Relaxed structures from a DFT study of an N dangling bond (backed by two Si) near the interface of nitrided SiO2 on Si(110)

They can include metastable forms and reference structures, such as a clean host or a free molecule. Learned potentials proposed many of the starting structures, and made any amorphous part.

A reaction's end (H3N8O68Si155, net moment 1 μB), relaxed in r2SCAN:
234
Lattice="10.8886 0 0 0 11.5491 0 -0.726 -0.4287 31.4864" pbc="T T T"
O 5.194 3.329 0.048
N 2.436 2.922 0.097
Si 1.296 7.857 0.508
Si 2.566 5.852 0.641
Si 1.19 4.013 0.71
Si 7.822 5.467 0.817
Si 7.771 1.757 0.869
Si 6.624 7.493 0.899
Si 2.821 9.542 0.874
Si 6.556 11.327 0.916
Si 7.944 9.429 1.007
Si 1.219 11.26 0.98
Si 6.39 3.6 1.146
Si 2.399 1.651 1.257
Si 10.754 7.544 2.541
Si 9.392 1.736 2.644
Si 9.388 5.555 2.641
Si 10.824 3.62 2.684
Si 3.824 5.714 2.724
Si 5.303 7.528 2.844
Si 9.343 9.418 2.881
Si 3.968 9.464 2.89
Si 10.72 11.325 2.87
Si 5.302 11.367 2.894
Si 3.931 1.719 2.971
Si 5.128 3.751 3.032
Si 8.039 1.781 4.636
Si 1.131 7.544 4.604
Si 1.197 3.674 4.683
Si 2.5 5.642 4.668
Si 8.061 5.613 4.656
Si 2.518 9.445 4.733
Si 2.54 1.742 4.832
Si 6.66 3.712 4.791
Si 6.663 7.508 4.751
Si 8.011 9.431 4.803
Si 1.175 11.382 4.794
Si 6.704 11.387 4.76
Si 9.356 1.78 6.612
Si 10.731 3.693 6.619
Si 3.897 5.617 6.601
Si 9.368 5.615 6.625
Si 10.715 7.545 6.6
Si 3.919 9.457 6.642
Si 3.932 1.763 6.72
Si 5.286 3.701 6.695
Si 5.277 7.525 6.653
Si 9.358 9.458 6.717
Si 5.294 11.387 6.668
Si 10.701 11.391 6.698
Si 2.553 5.621 8.542
Si 1.194 7.547 8.539
Si 2.562 1.77 8.631
Si 7.992 1.775 8.553
Si 1.196 3.694 8.553
Si 6.636 3.705 8.607
Si 8.006 5.624 8.569
Si 6.63 7.539 8.586
Si 2.559 9.472 8.572
Si 7.989 9.466 8.628
Si 1.195 11.397 8.604
Si 6.633 11.393 8.612
Si 9.36 1.774 10.483
Si -0.164 3.699 10.477
Si 5.269 3.707 10.516
Si 3.902 5.629 10.479
Si 9.364 5.63 10.505
Si -0.162 7.557 10.49
Si 5.266 7.552 10.504
Si 3.906 9.477 10.508
Si 9.357 9.476 10.548
Si -0.167 11.399 10.524
Si 5.271 11.399 10.549
Si 3.914 1.777 10.56
Si 7.988 1.772 12.406
Si 1.188 3.699 12.409
Si 6.638 3.702 12.418
Si 2.545 5.637 12.404
Si 7.989 5.642 12.435
Si 1.185 7.564 12.435
Si 6.628 7.566 12.426
Si 2.557 9.488 12.441
Si 1.189 -0.143 12.452
Si 6.63 -0.144 12.487
Si 2.557 1.771 12.49
Si 7.997 9.483 12.482
Si 9.315 1.758 14.344
Si -0.24 3.698 14.279
Si 5.255 3.691 14.314
Si 3.944 5.638 14.299
Si -0.185 -0.138 14.365
Si 3.908 1.759 14.44
Si 9.338 5.645 14.375
Si -0.179 7.571 14.375
Si 5.286 7.584 14.355
Si 3.938 9.518 14.358
Si 9.355 9.496 14.419
Si 5.321 -0.14 14.471
Si 1.136 3.718 16.145
Si 2.521 5.608 16.15
Si 6.612 3.68 16.206
Si 1.296 7.595 16.215
Si 6.704 7.615 16.245
Si 1.102 -0.146 16.332
Si 2.447 1.798 16.317
Si 7.974 1.774 16.292
Si 7.942 5.628 16.294
Si 2.568 9.555 16.258
Si 8.098 9.5 16.427
Si 6.636 -0.182 16.486
Si 3.945 5.631 17.971
Si 5.231 7.563 18.027
Si 5.255 3.712 18.094
Si -0.143 3.765 18.078
Si 9.451 5.698 18.079
Si 0.025 7.497 18.149
Si 9.344 1.863 18.194
Si -0.236 -0.077 18.319
Si 3.77 1.781 18.253
Si 3.802 9.38 18.254
Si 5.103 -0.108 18.369
Si 9.501 9.371 18.392
O 0.965 3.953 19.302
O 6.355 4.024 19.32
H 8.472 1.931 19.402
O 3.212 5.811 19.437
O 5.924 7.488 19.516
O 2.763 8.907 19.465
O 0.744 0.224 19.607
O 9.067 5.943 19.694
N 0.667 7.089 19.769
O 8.641 9.034 19.767
O 5.633 0.38 19.911
N 3.178 1.426 19.915
Si 1.861 8.068 20.55
Si 1.679 1.038 20.638
Si 10.288 6.339 20.731
Si 4.628 1.288 20.865
Si 1.053 3.899 20.928
Si 6.02 4.048 20.915
Si 3.451 5.669 21.036
O 4.987 2.842 21.127
Si 5.914 7.141 21.09
O 0.901 2.324 21.287
N 5.195 5.546 21.341
Si 8.55 8.465 21.293
O 1.114 9.228 21.416
O 2.515 4.409 21.454
O 7.431 7.325 21.538
N -0.227 4.874 21.581
O 7.359 3.59 21.721
N 2.828 7.149 21.7
O 9.843 7.568 21.705
O 2.046 0.09 21.882
O 5.147 8.283 21.956
O 8.293 9.77 22.193
O 8.232 0.922 22.32
O 4.665 0.684 22.359
Si 1.722 10.217 22.537
Si 7.823 2.443 22.8
Si 3.792 8.091 22.823
O 3.067 9.509 23.105
Si 8.038 11.045 23.133
Si 10.017 4.517 23.155
O 9.205 3.102 23.368
O 8.981 5.661 23.64
Si 5.522 0.795 23.732
O 0.674 10.48 23.705
O 6.501 2.136 23.753
O 6.536 11.071 23.757
O 0.499 4.52 24.036
O 4.191 7.474 24.276
O 9.058 10.906 24.367
O 6.737 6.831 24.534
Si 8.171 6.18 24.95
Si -0.337 10.682 24.92
O 4.447 0.751 24.956
Si 5.324 6.939 25.316
Si 0.936 5.256 25.399
O 0.799 6.89 25.359
O 9.052 7.353 25.627
O 0.03 0.469 25.764
O 2.393 4.707 25.84
O 4.885 5.458 25.776
H 7.924 5.069 25.876
O -0.212 9.364 25.857
Si -0.368 7.776 26.123
Si 4.108 -0.013 26.35
O 4.884 10.139 26.304
O -0.23 4.832 26.437
Si 3.799 4.7 26.672
O 5.517 7.76 26.714
O 2.562 11.177 26.734
O 4.437 3.258 27.034
Si -0.462 0.887 27.25
O 8.934 0.248 27.387
Si 5.576 9.214 27.421
O -0.435 2.473 27.488
O 4.683 0.812 27.613
O 7.101 9.741 27.597
O -0.273 7.489 27.716
Si -0.224 4.036 27.822
O 3.556 5.411 28.104
Si 1.856 10.844 28.176
O 0.568 0.248 28.329
Si 4.611 2.261 28.307
Si 8.147 10.733 28.32
O 1.412 9.304 28.379
O 1.18 4.342 28.564
O 9.457 4.622 28.726
Si 0.671 7.972 28.934
O 4.78 9.27 28.861
O 9.28 9.798 28.997
Si 2.312 5.369 29.132
O 5.959 2.342 29.207
O 1.805 6.88 29.228
O 3.333 2.535 29.279
O 7.341 0.054 29.418
O 2.918 11.108 29.375
O 8.466 2.458 29.684
Si 7.162 1.557 29.998
Si 3.963 10.06 30.045
Si 8.946 3.943 30.094
N -0.147 8.076 30.461
Si 9.623 9.381 30.514
N 2.736 4.849 30.699
Si 3.08 3.152 30.766
O 7.824 4.851 30.816
O 3.107 9.082 31.031
O 4.952 10.915 30.995
O -0.697 3.755 31.081
H 5.001 7.131 31.196
O 8.245 8.945 31.21
O -0.599 10.687 31.23

A reaction's end (H5N8O68Si155, net moment 1 μB), relaxed in HSE06:
236
Lattice="10.8886 0 0 0 11.5491 0 -0.726 -0.4287 31.4864" pbc="T T T"
N 3.768 2.223 0.209
Si 1.338 7.79 0.554
Si 2.531 5.66 0.722
Si 7.724 1.8 0.878
Si 2.837 9.536 0.894
Si 6.526 11.363 0.913
Si 2.336 1.942 1.029
Si 7.999 5.603 0.951
Si 6.679 7.548 0.954
Si 1.292 11.347 0.996
Si 1.04 3.91 1.097
Si 7.972 9.499 1.052
Si 6.565 3.785 1.159
Si 10.808 7.658 2.62
Si 9.312 1.802 2.696
Si 3.835 5.749 2.752
Si 9.385 5.765 2.825
Si 3.846 1.839 2.92
Si 5.307 7.577 2.867
Si 3.963 9.503 2.916
Si 9.376 9.53 2.912
Si 5.215 11.455 2.857
Si 10.742 11.454 2.874
Si 5.143 3.8 2.967
Si 10.593 3.774 2.951
Si 7.982 1.834 4.673
Si 2.495 5.704 4.695
Si 7.995 5.719 4.746
Si 1.15 7.625 4.664
Si 6.623 11.47 4.748
Si 2.496 1.838 4.838
Si 1.15 3.763 4.793
Si 6.632 3.781 4.773
Si 6.625 7.608 4.796
Si 2.519 9.525 4.764
Si 7.981 9.533 4.801
Si 1.164 11.458 4.812
Si 9.325 1.837 6.632
Si 3.88 5.683 6.624
Si 10.686 7.616 6.622
Si 10.68 -0.091 6.71
Si 3.913 1.839 6.714
Si 5.269 3.771 6.688
Si 10.686 3.76 6.702
Si 9.336 5.688 6.678
Si 5.241 7.607 6.687
Si 3.887 9.534 6.679
Si 9.324 9.535 6.721
Si 5.259 11.454 6.68
Si 1.167 -0.092 8.616
Si 6.607 -0.098 8.618
Si 2.534 1.829 8.629
Si 7.967 1.829 8.569
Si 1.171 3.752 8.602
Si 6.615 3.76 8.606
Si 2.524 5.681 8.556
Si 7.975 5.685 8.604
Si 1.162 7.606 8.557
Si 6.604 7.601 8.607
Si 2.522 9.531 8.594
Si 7.963 9.526 8.636
Si -0.194 -0.101 10.532
Si 9.335 1.821 10.493
Si -0.191 3.746 10.511
Si 5.242 3.754 10.51
Si 3.878 5.676 10.484
Si 9.338 5.676 10.528
Si -0.19 7.603 10.503
Si 5.237 7.601 10.516
Si 3.879 9.524 10.517
Si 5.244 -0.105 10.55
Si 3.891 1.822 10.554
Si 9.333 9.524 10.55
Si 7.96 1.808 12.406
Si 1.168 3.735 12.426
Si 6.613 3.737 12.412
Si 2.521 5.673 12.406
Si 7.961 5.677 12.446
Si 1.161 7.599 12.439
Si 6.605 7.603 12.428
Si 2.53 9.523 12.444
Si 1.167 -0.106 12.453
Si 6.606 -0.109 12.482
Si 2.535 1.806 12.484
Si 7.972 9.519 12.478
Si 9.292 1.784 14.336
Si -0.264 3.723 14.284
Si 5.232 3.716 14.304
Si 3.925 5.665 14.291
Si 3.917 9.544 14.35
Si -0.21 -0.111 14.358
Si 3.89 1.783 14.428
Si 9.315 5.669 14.377
Si -0.205 7.595 14.372
Si 5.263 7.611 14.351
Si 9.333 9.523 14.407
Si 5.299 -0.116 14.46
Si 1.121 3.733 16.139
Si 2.501 5.624 16.134
Si 6.589 3.695 16.194
Si 1.278 7.61 16.201
Si 6.69 7.631 16.23
Si 2.542 9.573 16.24
Si 1.079 -0.129 16.32
Si 2.424 1.81 16.297
Si 7.949 1.79 16.275
Si 7.92 5.642 16.287
Si 8.078 9.518 16.408
Si 6.615 -0.166 16.467
Si 3.928 5.631 17.951
Si 5.212 7.563 18
Si 5.225 3.704 18.077
Si -0.163 3.769 18.064
Si 9.442 5.703 18.061
Si 0.013 7.5 18.135
Si 3.739 1.775 18.235
Si 9.321 1.871 18.169
Si 3.787 9.38 18.221
Si -0.262 -0.066 18.302
Si 5.076 -0.105 18.34
Si 9.488 9.375 18.361
O 0.92 3.956 19.303
O 6.323 4.003 19.301
H 8.455 1.943 19.378
O 3.199 5.807 19.415
O 2.756 8.89 19.425
O 5.887 7.485 19.491
O 0.699 0.242 19.599
O 9.072 5.927 19.676
N 0.658 7.082 19.747
O 8.62 9.02 19.72
O 5.607 0.384 19.875
N 3.146 1.402 19.89
Si 1.863 8.056 20.516
Si 1.648 1.037 20.63
Si 10.282 6.335 20.716
Si 4.598 1.277 20.833
Si 1.033 3.904 20.925
Si 5.989 4.026 20.894
Si 3.44 5.665 21.012
O 4.941 2.833 21.094
Si 5.899 7.124 21.059
Si 8.529 8.453 21.243
O 0.893 2.331 21.282
N 5.18 5.531 21.312
O 2.496 4.417 21.435
O 1.118 9.22 21.367
O 7.42 7.306 21.486
N -0.235 4.882 21.591
O 7.317 3.548 21.699
N 2.831 7.149 21.672
O 9.826 7.573 21.669
O 1.992 0.089 21.879
O 5.15 8.264 21.937
O 8.26 9.764 22.122
O 4.648 0.665 22.319
O 8.234 0.903 22.319
Si 1.709 10.195 22.503
Si 7.797 2.418 22.786
Si 3.793 8.091 22.796
O 3.07 9.511 23.052
Si 8.024 11.012 23.096
Si 9.992 4.509 23.156
O 9.166 3.101 23.346
O 8.961 5.654 23.641
Si 5.503 0.753 23.693
O 6.476 2.095 23.732
O 0.655 10.375 23.676
O 6.521 11.038 23.705
O 0.456 4.479 24.06
O 4.189 7.507 24.26
O 9.038 10.808 24.323
O 6.707 6.788 24.539
O 4.423 0.662 24.906
Si -0.361 10.583 24.88
Si 8.134 6.13 24.955
Si 5.295 6.942 25.312
Si 0.895 5.163 25.448
O 0.749 6.793 25.435
O 0.012 0.387 25.693
O 9.008 7.278 25.678
H 7.882 4.991 25.846
O 4.792 5.495 25.778
O -0.238 9.28 25.838
O 2.361 4.627 25.867
Si -0.411 7.703 26.166
Si 4.133 -0.099 26.309
O 5.045 10.142 26.318
O -0.253 4.691 26.485
Si 3.775 4.668 26.686
O 5.522 7.737 26.715
O 2.622 10.946 26.677
O 4.539 3.265 26.947
Si -0.456 0.744 27.196
O 8.95 0.096 27.353
O 4.613 0.802 27.546
O -0.486 2.317 27.505
Si 5.619 9.165 27.456
O 7.142 9.63 27.732
O -0.333 7.448 27.762
Si -0.217 3.867 27.854
Si 1.899 10.648 28.115
O 0.6 0.041 28.201
Si 4.742 2.254 28.198
O 3.507 5.301 28.154
O 1.496 9.105 28.398
Si 8.208 10.643 28.379
O 1.228 4.074 28.526
O 9.574 4.529 28.842
O 4.772 9.204 28.859
O 6.137 2.233 29.014
Si 0.653 7.836 28.977
O 9.36 9.736 29.05
O 3.577 2.623 29.249
Si 2.257 5.144 29.178
O 1.651 6.622 29.291
O 2.916 11.011 29.327
O 7.494 0.018 29.492
O 8.529 2.467 29.846
H 0.814 1.409 29.932
Si 7.231 1.533 30.001
Si 3.975 10.012 30.042
Si 9.061 3.931 30.246
H 0.329 1.852 30.28
N -0.117 8.026 30.526
Si 9.684 9.356 30.577
Si 3.532 3.133 30.789
N 2.612 4.613 30.767
O 8.02 4.931 30.97
O 5.006 10.853 30.953
O 3.132 9.064 31.066
O 5.013 3.583 31.243
O -0.599 3.673 31.238
H 5.091 7.142 31.226
O 8.291 8.978 31.275
O -0.528 10.667 31.265

A reaction's end (H5N8O68Si155, net moment 1 μB), relaxed in HSE06:
236
Lattice="10.8886 0 0 0 11.5491 0 -0.726 -0.4287 31.4864" pbc="T T T"
Si 1.334 7.745 0.54
Si 2.518 5.583 0.674
Si 0.799 3.988 0.8
Si 7.737 1.789 0.914
Si 7.822 5.604 0.868
Si 2.802 9.516 0.913
Si 6.548 11.349 0.941
Si 6.583 7.576 0.967
Si 1.242 11.32 1.037
Si 7.963 9.469 1.059
Si 2.409 1.822 1.178
Si 6.492 3.714 1.203
Si 10.775 7.586 2.588
Si 9.311 1.756 2.716
Si 3.796 5.675 2.737
Si 9.331 5.686 2.71
Si 10.616 3.709 2.83
Si 5.24 7.536 2.882
Si 3.936 9.479 2.932
Si 9.358 9.465 2.922
Si 5.249 11.393 2.899
Si 10.711 11.393 2.908
Si 3.864 1.754 3
Si 5.114 3.743 3.026
Si 1.121 7.573 4.643
Si 7.978 1.79 4.689
Si 1.13 3.716 4.727
Si 2.471 5.657 4.685
Si 7.996 5.667 4.696
Si 6.63 3.737 4.799
Si 6.604 7.547 4.784
Si 2.488 9.483 4.771
Si 7.973 9.463 4.815
Si 1.144 11.415 4.836
Si 6.644 11.409 4.778
Si 2.484 1.788 4.863
Si 9.317 1.801 6.643
Si 3.863 5.64 6.617
Si 9.326 5.646 6.648
Si 10.681 7.57 6.62
Si 3.895 1.8 6.733
Si 5.254 3.731 6.702
Si 10.682 3.722 6.66
Si 5.229 7.56 6.684
Si 3.876 9.488 6.677
Si 9.318 9.482 6.732
Si 5.246 11.413 6.687
Si 10.66 11.415 6.726
Si 2.525 1.797 8.643
Si 7.956 1.798 8.575
Si 1.16 3.72 8.578
Si 6.605 3.73 8.614
Si 2.517 5.646 8.554
Si 7.97 5.651 8.587
Si 1.157 7.57 8.555
Si 6.594 7.564 8.603
Si 2.516 9.497 8.596
Si 7.952 9.49 8.641
Si 1.16 11.423 8.623
Si 6.597 11.418 8.622
Si -0.201 -0.126 10.537
Si 9.329 1.797 10.495
Si -0.197 3.722 10.495
Si 5.237 3.73 10.519
Si 3.871 5.65 10.484
Si 9.332 5.652 10.516
Si -0.196 7.578 10.501
Si 5.231 7.574 10.515
Si 3.874 9.498 10.518
Si 5.238 -0.129 10.555
Si 3.884 1.799 10.564
Si 9.326 9.498 10.554
Si 7.958 1.793 12.41
Si 1.162 3.719 12.416
Si 6.611 3.722 12.417
Si 2.516 5.657 12.407
Si 7.959 5.662 12.441
Si 1.156 7.584 12.438
Si 6.602 7.586 12.425
Si 2.526 9.508 12.446
Si 1.163 -0.122 12.456
Si 6.603 -0.124 12.485
Si 2.53 1.792 12.491
Si 7.968 9.503 12.483
Si 9.291 1.777 14.34
Si -0.266 3.716 14.279
Si 5.231 3.711 14.309
Si 3.921 5.658 14.293
Si 5.261 7.603 14.348
Si -0.211 -0.119 14.363
Si 3.888 1.777 14.433
Si 9.314 5.663 14.373
Si -0.206 7.589 14.373
Si 3.916 9.537 14.351
Si 9.331 9.515 14.412
Si 5.297 -0.122 14.464
Si 1.119 3.734 16.137
Si 2.499 5.625 16.139
Si 6.591 3.698 16.197
Si 1.278 7.612 16.203
Si 6.689 7.633 16.225
Si 2.547 9.571 16.247
Si 1.084 -0.13 16.322
Si 2.425 1.813 16.302
Si 7.95 1.792 16.28
Si 7.922 5.646 16.288
Si 8.079 9.519 16.416
Si 6.617 -0.165 16.47
Si 3.928 5.644 17.954
Si 5.217 7.571 17.999
Si 5.227 3.718 18.079
Si -0.161 3.783 18.064
Si 9.444 5.719 18.064
Si 0.016 7.517 18.141
Si 3.748 1.788 18.234
Si 9.325 1.882 18.173
Si 3.791 9.39 18.233
Si -0.255 -0.054 18.303
Si 5.082 -0.095 18.343
Si 9.49 9.391 18.372
O 0.931 3.976 19.297
O 6.325 4.018 19.303
H 8.461 1.948 19.384
O 3.207 5.835 19.422
O 2.757 8.917 19.443
O 5.922 7.481 19.477
O 0.713 0.259 19.595
O 9.073 5.951 19.679
O 8.632 9.052 19.744
N 0.663 7.107 19.756
O 5.616 0.4 19.875
N 3.16 1.424 19.891
Si 1.864 8.081 20.532
Si 1.66 1.06 20.622
Si 10.286 6.355 20.717
Si 4.612 1.294 20.837
Si 1.043 3.925 20.918
Si 5.996 4.045 20.897
Si 3.448 5.691 21.019
Si 5.914 7.144 21.05
O 4.953 2.849 21.107
O 0.902 2.352 21.274
N 5.19 5.553 21.316
Si 8.543 8.476 21.263
O 2.503 4.44 21.435
O 1.119 9.241 21.394
O 7.427 7.334 21.501
N -0.23 4.899 21.583
O 7.331 3.57 21.696
N 2.838 7.173 21.685
O 9.835 7.586 21.682
O 2.012 0.115 21.871
O 5.155 8.298 21.901
O 8.292 9.78 22.162
O 4.676 0.676 22.323
O 8.252 0.924 22.324
Si 1.725 10.23 22.511
Si 7.813 2.442 22.782
Si 3.815 8.13 22.787
O 3.09 9.547 23.047
Si 10.008 4.527 23.149
Si 8.056 11.041 23.119
O 9.181 3.123 23.345
Si 5.528 0.778 23.696
O 6.495 2.124 23.731
O 8.985 5.673 23.652
O 0.696 10.449 23.7
O 6.553 11.067 23.732
O 0.484 4.49 24.035
O 4.241 7.579 24.256
O 9.079 10.864 24.348
O 6.748 6.832 24.562
O 4.45 0.701 24.912
Si -0.322 10.63 24.909
Si 8.171 6.16 24.97
Si 5.327 6.999 25.316
Si 0.925 5.164 25.425
O 0.809 6.801 25.422
O 9.066 7.297 25.686
O 0.052 0.413 25.759
O 2.378 4.582 25.844
O 4.777 5.562 25.754
O -0.185 9.3 25.829
H 7.905 5.026 25.863
Si -0.347 7.721 26.154
Si 4.173 -0.033 26.331
O 4.972 10.136 26.325
O -0.253 4.72 26.44
Si 3.801 4.676 26.645
O 5.565 7.772 26.734
O 2.643 11.125 26.749
O 4.665 3.322 26.89
Si -0.444 0.813 27.244
O 8.979 0.129 27.375
O 4.799 0.843 27.527
O -0.527 2.388 27.533
Si 5.602 9.206 27.473
Si -0.316 3.958 27.841
O -0.243 7.474 27.751
O 7.097 9.746 27.765
Si 4.888 2.319 28.146
O 3.471 5.282 28.107
Si 1.904 10.772 28.164
O 0.621 0.186 28.299
O 1.486 9.23 28.419
Si 8.216 10.703 28.41
O 1.081 4.226 28.601
O 9.362 4.611 28.699
O 4.747 9.225 28.875
O 6.256 2.346 29.02
Si 0.703 7.911 28.982
O 3.648 2.655 29.115
O 9.335 9.741 29.061
Si 2.24 5.221 29.156
O 1.769 6.748 29.288
O 2.948 11.087 29.375
O 7.577 0.12 29.534
O 8.619 2.589 30.036
Si 7.312 1.629 30.061
Si 3.973 10.025 30.074
Si 8.866 4.187 30.177
H 2.498 1.051 30.51
N -0.105 8.034 30.515
Si 9.67 9.343 30.586
Si 3.418 3.085 30.656
N 2.652 4.637 30.71
O 7.596 5 30.764
O 4.997 10.866 30.989
O 3.093 9.096 31.073
H 4.992 7.206 31.243
N 2.573 1.741 31.253
O 4.845 3.291 31.339
O 10.01 4.483 31.268
O 8.284 8.928 31.281
O -0.56 10.66 31.282
H 0.048 2.292 31.476

A reaction's end (H3N8O68Si155, net moment 1 μB), relaxed in HSE06:
234
Lattice="10.8886 0 0 0 11.5491 0 -0.726 -0.4287 31.4864" pbc="T T T"
N 2.442 2.93 0.142
O 5.195 3.359 0.072
Si 1.299 7.867 0.525
Si 1.189 4.028 0.724
Si 2.564 5.861 0.655
Si 7.837 5.468 0.841
Si 7.76 1.75 0.883
Si 6.639 7.491 0.924
Si 2.831 9.544 0.889
Si 6.554 11.316 0.936
Si 7.953 9.428 1.04
Si 1.234 11.266 1.01
Si 6.396 3.605 1.166
Si 2.345 1.698 1.339
Si 10.761 7.544 2.558
Si 9.392 1.732 2.652
Si -0.058 3.612 2.695
Si 9.399 5.552 2.663
Si 3.827 5.717 2.736
Si 5.31 7.526 2.861
Si 9.352 9.417 2.908
Si 3.973 9.459 2.907
Si 10.725 11.324 2.89
Si 5.302 11.364 2.91
Si 3.941 1.721 2.996
Si 5.132 3.755 3.051
Si 8.043 1.78 4.642
Si 1.135 7.541 4.616
Si 1.203 3.669 4.692
Si 2.504 5.64 4.678
Si 8.068 5.612 4.669
Si 2.52 9.443 4.744
Si 6.667 3.712 4.804
Si 6.668 7.504 4.766
Si 8.012 9.429 4.82
Si 1.181 11.382 4.809
Si 6.709 11.387 4.771
Si 2.546 1.741 4.85
Si 9.359 1.777 6.616
Si 10.734 3.69 6.624
Si 3.902 5.613 6.607
Si 9.373 5.612 6.634
Si 10.718 7.542 6.607
Si 3.923 9.454 6.648
Si 3.938 1.761 6.734
Si 5.29 3.699 6.703
Si 5.279 7.522 6.662
Si 9.362 9.456 6.728
Si 5.297 11.384 6.674
Si 10.703 11.389 6.707
Si 2.554 5.618 8.543
Si 1.198 7.544 8.541
Si 2.563 1.768 8.638
Si 7.994 1.772 8.554
Si 1.2 3.691 8.555
Si 6.64 3.703 8.612
Si 8.009 5.621 8.572
Si 6.633 7.536 8.59
Si 2.56 9.47 8.573
Si 7.99 9.463 8.633
Si 1.198 11.395 8.608
Si 6.636 11.39 8.615
Si 9.363 1.771 10.479
Si -0.162 3.697 10.476
Si 5.269 3.705 10.515
Si 3.904 5.626 10.476
Si 9.367 5.628 10.504
Si 5.266 7.549 10.503
Si -0.16 7.554 10.488
Si 3.908 9.474 10.505
Si 9.36 9.473 10.547
Si -0.166 11.397 10.524
Si 5.272 11.396 10.547
Si 3.916 1.775 10.562
Si 1.191 -0.144 12.448
Si 7.988 1.771 12.397
Si 1.19 3.698 12.405
Si 6.641 3.701 12.413
Si 2.545 5.635 12.398
Si 7.99 5.64 12.43
Si 1.185 7.562 12.43
Si 6.631 7.564 12.42
Si 2.556 9.486 12.434
Si 6.632 -0.145 12.481
Si 2.558 1.77 12.487
Si 7.997 9.481 12.476
Si 9.315 1.758 14.33
Si -0.239 3.697 14.271
Si 5.257 3.692 14.305
Si 3.946 5.639 14.286
Si 5.287 7.585 14.344
Si 3.94 9.518 14.344
Si -0.186 -0.137 14.355
Si 3.913 1.759 14.431
Si 9.339 5.644 14.366
Si -0.181 7.571 14.365
Si 9.355 9.497 14.408
Si 5.322 -0.141 14.461
Si 1.142 3.718 16.132
Si 2.521 5.61 16.131
Si 6.613 3.681 16.195
Si 1.297 7.596 16.199
Si 6.705 7.617 16.23
Si 2.565 9.557 16.238
Si 1.105 -0.142 16.316
Si 2.451 1.797 16.302
Si 7.97 1.774 16.271
Si 7.942 5.63 16.28
Si 8.096 9.504 16.411
Si 6.633 -0.181 16.473
Si 3.945 5.63 17.951
Si 5.225 7.564 18.004
Si 5.249 3.707 18.078
Si -0.145 3.769 18.058
Si 9.461 5.705 18.058
Si 0.029 7.505 18.135
Si 3.768 1.777 18.241
Si 9.344 1.867 18.164
Si 3.797 9.381 18.229
Si -0.234 -0.067 18.299
Si 5.096 -0.11 18.355
Si 9.504 9.38 18.367
O 0.94 3.957 19.297
O 6.344 4.017 19.302
H 8.477 1.933 19.372
O 3.212 5.811 19.413
O 2.761 8.91 19.439
O 5.902 7.497 19.496
O 0.729 0.246 19.595
O 9.082 5.941 19.671
O 8.643 9.049 19.739
N 0.669 7.099 19.752
O 5.619 0.375 19.896
N 3.172 1.418 19.897
Si 1.868 8.074 20.529
Si 1.673 1.045 20.626
Si 10.29 6.348 20.713
Si 4.62 1.286 20.849
Si 1.047 3.91 20.919
Si 6.008 4.044 20.894
Si 3.45 5.675 21.011
O 4.973 2.842 21.099
Si 5.909 7.141 21.065
O 0.911 2.336 21.279
N 5.192 5.546 21.313
Si 8.544 8.476 21.259
O 2.509 4.425 21.434
O 1.125 9.229 21.402
O 7.428 7.334 21.496
N -0.225 4.89 21.578
O 7.34 3.583 21.704
N 2.838 7.157 21.675
O 9.835 7.581 21.675
O 2.033 0.093 21.868
O 5.155 8.276 21.945
O 8.282 9.781 22.156
O 4.669 0.695 22.348
O 8.232 0.931 22.304
Si 1.729 10.216 22.523
Si 7.817 2.448 22.785
Si 3.799 8.092 22.804
Si 10.009 4.531 23.147
O 3.078 9.511 23.078
Si 8.041 11.051 23.105
O 9.194 3.118 23.345
O 8.972 5.67 23.636
Si 5.527 0.797 23.72
O 6.504 2.137 23.744
O 0.695 10.467 23.704
O 6.544 11.079 23.735
O 0.481 4.528 24.04
O 4.193 7.485 24.261
O 9.073 10.9 24.326
O 6.728 6.82 24.545
O 4.46 0.743 24.95
Si -0.335 10.667 24.901
Si 8.159 6.166 24.952
Si 5.312 6.95 25.314
Si 0.92 5.241 25.412
O 0.782 6.872 25.391
O 9.037 7.327 25.647
O 0.026 0.446 25.757
O 2.378 4.695 25.846
O 4.852 5.481 25.784
O -0.231 9.344 25.83
H 7.914 5.04 25.86
Si -0.387 7.766 26.135
O 4.935 10.173 26.335
Si 4.122 -0.004 26.352
O -0.237 4.798 26.449
Si 3.777 4.718 26.684
O 5.507 7.776 26.706
O 2.584 11.145 26.729
O 4.437 3.294 27.066
Si -0.453 0.86 27.246
O 8.947 0.22 27.392
Si 5.592 9.213 27.439
O -0.437 2.444 27.498
O 4.656 0.85 27.608
O 7.12 9.713 27.639
O -0.301 7.512 27.733
Si -0.229 4.005 27.833
O 3.519 5.433 28.108
Si 1.875 10.82 28.17
O 0.591 0.228 28.311
Si 4.602 2.283 28.325
Si 8.154 10.729 28.342
O 1.421 9.286 28.383
O 1.172 4.315 28.575
O 9.455 4.597 28.734
Si 0.651 7.976 28.949
O 4.791 9.254 28.875
O 9.285 9.815 29.041
Si 2.285 5.358 29.144
O 5.951 2.342 29.22
O 1.752 6.856 29.248
O 3.333 2.546 29.309
O 7.34 0.069 29.414
O 2.933 11.084 29.371
O 8.453 2.464 29.721
Si 7.152 1.56 30.011
Si 8.947 3.944 30.114
Si 3.971 10.041 30.056
N -0.144 8.092 30.487
Si 9.631 9.396 30.553
N 2.72 4.852 30.712
Si 3.077 3.16 30.796
O 7.839 4.861 30.842
O 3.109 9.076 31.045
O 4.958 10.888 31.013
O -0.692 3.755 31.091
H 5.022 7.132 31.219
O 8.26 8.958 31.252
O -0.585 10.697 31.265
